Relaxed point defects in NbTeSeI2 (P-1)

Each is one defect in a periodic cell, named by the atoms that it adds and removes. Nearby atoms may have rearranged, and its site needn't be the most stable one. Unless it was free, the lattice is the bulk crystal's, which may come from another functional.

One interstitial H atom (HI20Nb10Se10Te10, charge +1), loosely relaxed in r2SCAN+rVV10:
51
Lattice="7.857 -4.4567 7.0775 10.8288 6.1727 -0.2211 -6.556 7.853 7.3209" pbc="T T T"
Se 8.836 6.171 0.602
I 5.982 3.664 1.507
I 2.332 2.539 1.602
Te 10.733 6.198 2.196
Te 4.544 1.723 4.506
Te 11.584 1.707 4.554
Te 7.994 7.863 4.612
Te 0.773 7.847 4.74
I 12.77 5.402 5.303
I 9.138 -0.794 5.393
I 9.134 4.227 5.371
I 5.558 10.404 5.401
I 5.5 -1.943 5.466
I 1.929 4.19 5.501
I 5.559 5.356 5.464
I -1.645 5.332 5.582
Se 13.488 1.716 6.142
Se 9.893 7.877 6.207
Se 6.216 1.708 6.344
Se 2.676 7.869 6.326
H 3.559 1.704 6.392
Nb 11.489 0.229 6.992
Nb 11.476 3.214 6.965
Nb 7.882 9.369 7.029
Nb 7.865 -2.961 7.057
Nb 4.226 0.154 7.111
Nb 4.218 3.279 7.097
Nb 7.9 6.391 7.055
Nb 4.297 12.541 7.099
Nb 0.677 6.371 7.171
Nb 0.667 9.356 7.157
Se 9.49 1.727 7.828
Se 5.884 7.885 7.872
Se -1.326 7.862 8.002
Se 2.171 1.719 8.15
I 13.823 4.246 8.571
I 6.602 -0.787 8.722
I 6.584 4.224 8.712
I 10.212 5.343 8.659
I 6.637 11.524 8.704
I 3.027 5.366 8.781
I 3.003 10.388 8.758
I -0.616 4.234 8.852
Te 11.402 1.736 9.407
Te 4.24 1.719 9.49
Te 7.78 7.89 9.471
Te 0.582 7.875 9.593
Te 1.42 3.39 11.959
I 6.173 5.922 12.64
I 9.813 7.054 12.573
Se 3.32 3.404 13.556

One interstitial H atom (HI20Nb10Se10Te10, charge -1), loosely relaxed in r2SCAN+rVV10:
51
Lattice="7.857 -4.4567 7.0775 10.8288 6.1727 -0.2211 -6.556 7.853 7.3209" pbc="T T T"
Se 8.875 6.146 0.575
I 2.379 2.496 1.539
I 5.997 3.617 1.484
Te 10.777 6.181 2.168
Te 11.621 1.68 4.516
Te 7.977 7.812 4.602
Te 4.394 1.641 4.659
Te 0.551 7.739 4.695
I 9.177 -0.849 5.346
I 9.165 4.192 5.337
I 12.798 5.308 5.274
I 5.554 -1.999 5.419
I 5.554 5.304 5.415
I 5.54 10.31 5.446
I 1.968 4.155 5.482
I -1.673 5.163 5.613
Se 13.517 1.686 6.119
Se 6.304 1.654 6.239
Se 9.887 7.803 6.185
Se 2.781 7.8 6.538
Nb 11.495 3.165 6.944
Nb 7.905 -3.007 7.017
Nb 11.526 0.196 6.958
Nb 7.881 6.325 7.025
Nb 7.883 9.283 7.044
Nb 4.312 0.155 7.093
Nb 4.284 3.128 7.086
Nb 0.747 9.245 7.117
Nb 4.326 12.498 7.092
Nb 0.764 6.338 7.162
Se 9.496 1.67 7.777
Se 2.303 1.631 7.94
Se -1.288 7.795 7.92
Se 5.862 7.801 7.906
I 13.84 4.187 8.548
I 6.619 4.183 8.622
I 10.24 5.302 8.618
I 6.652 -0.854 8.693
I 6.668 11.474 8.703
I 3.039 5.187 8.847
I 3.018 10.449 8.821
I -0.584 4.136 8.856
Te 11.383 1.69 9.384
Te 4.215 1.631 9.524
Te 7.806 7.795 9.462
Te 0.568 7.828 9.585
H 6.712 3.234 11.459
Te 1.453 3.315 11.938
I 9.868 6.989 12.544
I 6.203 5.955 12.62
Se 3.364 3.349 13.525

One interstitial H atom (HI20Nb10Se10Te10, atomic moments summing to 0.8 μB), loosely relaxed in r2SCAN+rVV10:
51
Lattice="7.857 -4.4567 7.0775 10.8288 6.1727 -0.2211 -6.556 7.853 7.3209" pbc="T T T"
Se 8.877 6.15 0.578
I 2.393 2.487 1.543
I 6.012 3.622 1.48
Te 10.776 6.169 2.174
Te 11.618 1.678 4.529
Te 7.986 7.802 4.599
Te 4.402 1.625 4.652
Te 0.559 7.762 4.718
I 9.155 4.185 5.347
I 12.798 5.304 5.279
I 5.559 -2.001 5.415
I 9.183 -0.85 5.351
I 5.541 5.309 5.42
I 5.53 10.3 5.438
I 1.941 4.123 5.48
I -1.658 5.165 5.587
Se 13.515 1.696 6.127
Se 6.308 1.648 6.238
Se 9.892 7.791 6.185
Se 2.735 7.798 6.622
Nb 7.908 -3.007 7.022
Nb 11.519 0.203 6.97
Nb 11.492 3.169 6.955
Nb 7.884 6.322 7.03
Nb 7.882 9.278 7.032
Nb 4.315 0.151 7.094
Nb 4.29 3.121 7.076
Nb 0.742 6.237 7.134
Nb 0.74 9.346 7.106
Nb 4.331 12.502 7.089
Se 9.495 1.674 7.793
Se -1.257 7.804 7.85
Se 2.302 1.624 7.94
Se 5.873 7.805 7.912
I 6.609 4.182 8.631
I 13.841 4.189 8.553
I 10.241 5.305 8.632
I 6.656 -0.858 8.695
I 6.667 11.469 8.693
I -0.58 4.144 8.839
I 3.024 5.2 8.811
I 3.014 10.429 8.802
Te 11.384 1.697 9.4
Te 4.216 1.643 9.518
Te 0.564 7.818 9.546
Te 7.814 7.8 9.461
H 6.72 3.266 11.509
Te 1.459 3.329 11.933
I 6.208 5.958 12.623
I 9.859 7.003 12.552
Se 3.364 3.345 13.522
